Relaxed surfaces of Mn3Ga2O8 (C2/m)

Miller indices refer to the conventional cell with roughly a = 10.0 Å, b = 5.8 Å, c = 5.9 Å, beta = 126.9°. A slab's termination, or an adsorbate's site, needn't be the most stable one. Unless it was free, the lattice is the bulk crystal's, which may come from another functional.

A (001) slab with H2O added as an adsorbate (Ga4H2Mn6O17, net moment 22 μB), relaxed in r2SCAN+U with the first 8 atoms held:
29
Lattice="5.8815 0 0 -2.9288 5.1004 0 0 0 21.9914" pbc="T T F"
O -1.096 2.156 6.239
Ga 0.372 3.179 6.311
O 0.381 5 6.334
O 1.939 2.284 6.366
O 3.11 4.813 6.429
Mn 1.814 0.641 7.36
Mn 4.783 0.622 7.376
Mn 3.293 3.217 7.404
O -1.14 4.077 8.322
O 0.326 1.491 8.39
O 3.44 1.541 8.514
O 1.717 4.172 8.486
Ga 0.288 3.223 9.13
Ga 3.514 1.367 10.381
O 3.671 3.144 10.872
O 0.486 3.282 10.968
O 1.985 0.531 11.071
O 5 0.544 11.094
Mn -1.022 3.947 12.016
Mn 2.03 3.966 11.981
Mn 0.522 1.4 12.105
O -2.402 4.586 13.014
O -0.895 2.371 13.065
O 1.882 2.369 13.054
O 0.332 4.847 13.284
Ga 3.416 1.651 13.789
H 0.323 4.333 14.106
O 3.578 1.545 15.559
H 2.754 1.703 16.028

A (001) slab with NH3 added as an adsorbate (Ga4H3Mn6NO16, net moment 22 μB), relaxed in r2SCAN+U with the first 8 atoms held:
30
Lattice="5.8815 0 0 -2.9288 5.1004 0 0 0 21.9914" pbc="T T F"
O -1.096 2.156 6.239
Ga 0.372 3.179 6.311
O 0.381 5 6.334
O 1.939 2.284 6.366
O 3.11 4.813 6.429
Mn 1.814 0.641 7.36
Mn 4.783 0.622 7.376
Mn 3.293 3.217 7.404
O -1.156 4.076 8.324
O 0.336 1.475 8.367
O 1.714 4.167 8.479
O 3.465 1.563 8.558
Ga 0.279 3.213 9.089
Ga 3.54 1.391 10.441
O 0.377 3.156 10.902
O 2.009 0.47 11.038
O 5.059 0.512 11.083
O 3.55 3.179 11.064
Mn 2.045 3.938 12.035
Mn 0.573 1.391 12.06
Mn -0.872 3.927 12.069
O 1.958 2.297 13.007
O 0.573 4.684 13.034
O -0.849 2.299 13.092
O -2.138 4.702 13.274
Ga 3.465 1.389 13.673
H -1.777 4.834 14.166
N 3.019 1.084 15.445
H 3.696 0.542 15.967
H 2.83 1.925 15.977
